Relaxed structures: Fm-3m NbN(100) on Pm-3m TiRu(100)

5 cells of NbN(100) on 5 of TiRu(100), with [03-1] along [012]; the film is strained by −1.6% and −1.6% in the plane and +0.8% along its normal. The learned potential PET-MAD placed the film on the substrate, for up to three pairs of terminations. DFT then relaxed up to 6 Å on each side of the interface, with the rest of the substrate held and the rest of the film rigid, and the same atoms of each slab alone.

The interface (30 N, 30 Nb, 20 Ru and 20 Ti atoms), relaxed in r2SCAN+rVV10:
100
Lattice="3.0636 6.1272 0 -6.1272 3.0636 0 0 0 38.4" pbc="T T F"
Ti -6.125 3.066 7.084
Ti -3.061 3.066 7.084
Ti 0.002 3.066 7.084
Ti -3.061 6.13 7.084
Ti 0.002 6.13 7.084
Ru -1.531 1.528 8.497
Ru -4.595 4.591 8.497
Ru -1.531 4.591 8.497
Ru 1.532 4.591 8.497
Ru -1.531 7.655 8.497
Ti 0.001 0 10.085
Ti -3.063 3.063 10.085
Ti 0.001 3.063 10.085
Ti -3.063 6.127 10.085
Ti 0.001 6.127 10.085
Ru -1.531 1.531 11.593
Ru -4.595 4.594 11.593
Ru -1.531 4.594 11.593
Ru 1.533 4.594 11.593
Ru -1.531 7.658 11.593
Ti -3.064 3.059 13.15
Ti -0.001 3.061 13.13
Ti -3.063 9.185 13.13
Ti -3.066 6.121 13.157
Ti 0.002 6.124 13.157
Ru -1.534 1.527 14.609
Ru -4.597 4.582 14.609
Ru 1.53 4.586 14.608
Ru -1.538 4.589 14.668
Ru -1.53 7.646 14.669
Ti -3.069 3.049 16.242
Ti -0.031 3.062 16.179
Ti -3.041 9.163 16.18
Ti -3.062 6.119 16.266
Ti -0.007 6.106 16.266
Ru 1.527 4.576 17.533
Ru -1.467 1.459 17.564
Ru -4.67 4.632 17.563
Ru -1.555 4.532 17.792
Ru -1.519 7.685 17.792
Nb 0.357 3.579 19.644
Nb 2.694 5.561 19.646
Nb -2.154 1.814 19.821
Nb -3.985 4.262 19.82
Nb -1.537 6.102 19.87
N -1.808 3.959 19.978
N -1.267 8.244 19.978
N 0.591 5.799 20.226
N -3.669 6.406 20.225
N -0.005 1.506 20.282
N 0.3 3.642 22.011
N -3.375 8.562 22.015
N -1.541 6.101 22.065
N -2.176 1.83 22.233
N -3.959 4.241 22.226
Nb 0.617 5.775 22.344
Nb -3.698 6.427 22.344
Nb -0.002 1.506 22.374
Nb -1.781 3.971 22.403
Nb -1.293 8.228 22.408
Nb 0.31 3.633 24.274
Nb 2.737 5.496 24.276
Nb -1.532 6.094 24.289
Nb -2.154 1.795 24.623
Nb -3.987 4.27 24.606
N -0.005 1.502 24.718
N -1.777 3.98 24.68
N 0.595 5.726 24.72
N -3.67 6.464 24.718
N -1.302 8.211 24.683
Nb -0.005 1.499 26.838
N -2.15 1.806 26.838
N 0.301 3.644 26.838
Nb -1.844 3.95 26.838
N -3.988 4.256 26.838
Nb 0.607 5.788 26.838
N -1.537 6.095 26.838
Nb -3.682 6.401 26.838
Nb -1.231 8.239 26.838
N -3.376 8.546 26.838
N -0.002 1.499 29.009
N -1.84 3.95 29.009
N 0.611 5.788 29.009
N -3.678 6.4 29.009
N -1.228 8.239 29.009
Nb -2.146 1.805 29.214
Nb 0.305 3.644 29.214
Nb -3.985 4.256 29.214
Nb -1.534 6.095 29.214
Nb -3.372 8.545 29.214
Nb 0.007 1.496 31.144
Nb -1.831 3.947 31.144
Nb 0.62 5.785 31.144
Nb -3.67 6.398 31.144
Nb -1.219 8.236 31.144
N -2.137 1.804 31.435
N 0.314 3.642 31.435
N -3.975 4.255 31.435
N -1.524 6.093 31.435
N -3.362 8.544 31.435

The strained slab of Fm-3m NbN(100) alone (30 N and 30 Nb atoms), relaxed in r2SCAN+rVV10:
60
Lattice="3.0636 6.1272 0 -6.1272 3.0636 0 0 0 25.6" pbc="T T F"
N -0.276 1.677 6.926
N -4.566 2.288 6.926
N -2.115 4.127 6.924
N 0.337 5.965 6.925
N -3.953 6.578 6.928
Nb -2.418 1.985 7.303
Nb 0.032 3.823 7.303
Nb -4.256 4.434 7.304
Nb 2.483 5.662 7.304
Nb -1.804 6.273 7.303
Nb -0.261 1.671 9.263
Nb -4.55 2.284 9.262
Nb -2.1 4.123 9.262
Nb 0.351 5.96 9.262
Nb -3.938 6.572 9.263
N -2.408 1.978 9.491
N 0.043 3.816 9.492
N -4.246 4.429 9.494
N 2.493 5.654 9.492
N -1.795 6.268 9.492
N -0.318 1.681 11.512
N -2.157 4.132 11.511
N 0.294 5.971 11.511
N -3.995 6.582 11.514
N -1.544 8.42 11.513
Nb -2.494 1.992 11.834
Nb -0.043 3.832 11.834
Nb -4.333 4.44 11.834
Nb 2.407 5.668 11.834
Nb -1.881 6.279 11.834
Nb 0.025 1.597 13.921
N -2.12 1.903 13.921
Nb -4.264 2.21 13.921
N 0.331 3.742 13.921
Nb -1.814 4.048 13.921
N -3.958 4.354 13.921
N 2.782 5.58 13.921
Nb 0.637 5.886 13.921
N -1.507 6.193 13.921
Nb -3.652 6.499 13.921
N 0.028 1.597 16.092
N -4.261 2.209 16.092
N -1.81 4.047 16.092
N 0.641 5.886 16.092
N -3.648 6.498 16.092
Nb -2.116 1.903 16.297
Nb 0.335 3.741 16.297
Nb -3.954 4.354 16.297
Nb 2.786 5.58 16.297
Nb -1.504 6.192 16.297
Nb 0.037 1.594 18.227
Nb -4.252 2.207 18.227
Nb -1.801 4.045 18.227
Nb 0.65 5.883 18.227
Nb -3.639 6.496 18.227
N -2.107 1.902 18.519
N 0.344 3.74 18.519
N -3.945 4.353 18.519
N -1.494 6.191 18.519
N -3.332 8.642 18.519

The interface (30 N, 30 Nb, 20 Ru and 20 Ti atoms), relaxed in r2SCAN+rVV10:
100
Lattice="3.0636 6.1272 0 -6.1272 3.0636 0 0 0 38.4" pbc="T T F"
Ru -1.532 1.531 7.12
Ru -4.595 4.595 7.12
Ru -1.532 4.595 7.12
Ru 1.532 4.595 7.12
Ru -1.532 7.658 7.12
Ti -3.065 3.061 8.35
Ti -0.001 3.061 8.35
Ti -3.065 6.125 8.35
Ti -0.001 6.125 8.35
Ti 3.062 6.125 8.35
Ru -1.532 1.531 9.998
Ru -4.596 4.595 9.998
Ru -1.532 4.595 9.998
Ru 1.532 4.595 9.998
Ru -1.532 7.658 9.998
Ti -3.065 3.063 11.459
Ti -0.002 3.063 11.459
Ti -3.065 6.126 11.459
Ti -0.002 6.126 11.459
Ti 3.062 6.126 11.459
Ru -1.533 1.531 13.033
Ru -4.601 4.598 13.038
Ru -1.532 4.596 13.034
Ru 1.529 4.592 13.034
Ru -1.529 7.654 13.038
Ti -3.061 3.068 14.515
Ti -0.007 3.076 14.525
Ti -3.064 6.126 14.528
Ti 0.005 6.112 14.526
Ti 3.059 6.119 14.513
Ru -1.532 1.531 16.063
Ru -4.64 4.641 16.071
Ru -1.528 4.613 16.095
Ru 1.526 4.574 16.091
Ru -1.489 7.61 16.072
Ti -0.192 2.936 17.597
Ti -3.258 3.312 17.563
Ti 0.193 6.25 17.599
Ti -2.882 8.935 17.561
Ti -3.065 6.125 17.666
N -4.603 3.065 19.245
N -0.312 2.507 19.613
N 0.295 6.685 19.613
N -2.194 4.955 19.701
N -3.954 7.3 19.696
Nb -4.348 5.077 19.949
Nb -1.797 7.181 19.947
Nb -0.664 0.367 20.022
Nb -2.418 2.694 20.027
Nb -0.019 4.595 20.068
Nb -4.607 3.068 21.942
Nb -0.294 2.465 22.025
Nb 2.138 4.321 21.984
Nb -2.15 4.884 21.984
Nb 0.284 6.742 22.024
N -4.281 5.233 22.202
N -1.86 7.026 22.199
N -0.617 0.308 22.27
N -2.462 2.77 22.273
N -0.005 4.604 22.3
N -4.609 3.066 24.047
N -0.356 2.44 24.277
N -2.138 4.955 24.311
N 0.331 6.735 24.295
N -3.997 7.29 24.269
Nb -2.537 2.794 24.582
Nb 0 4.561 24.593
Nb -4.334 5.124 24.577
Nb 2.491 6.362 24.586
Nb -1.827 7.112 24.582
N -0.573 0.391 26.7
Nb -0.266 2.535 26.7
N -2.411 2.842 26.7
Nb -4.556 3.148 26.7
Nb 2.184 4.374 26.7
N 0.04 4.68 26.7
Nb -2.105 4.986 26.7
N -4.249 5.293 26.7
Nb 0.346 6.824 26.7
N -1.798 7.131 26.7
N -0.263 2.535 28.871
N -4.552 3.148 28.871
N -2.101 4.986 28.871
N 0.35 6.824 28.871
N -3.939 7.437 28.871
Nb -0.569 0.391 29.076
Nb -2.407 2.842 29.076
Nb 0.044 4.68 29.076
Nb -4.245 5.293 29.076
Nb -1.795 7.131 29.076
Nb -0.254 2.532 31.006
Nb -4.543 3.145 31.006
Nb -2.092 4.983 31.006
Nb 0.359 6.821 31.006
Nb -3.931 7.434 31.006
N -0.56 0.389 31.297
N -2.398 2.84 31.297
N 0.053 4.678 31.297
N -4.236 5.291 31.297
N -1.785 7.129 31.297
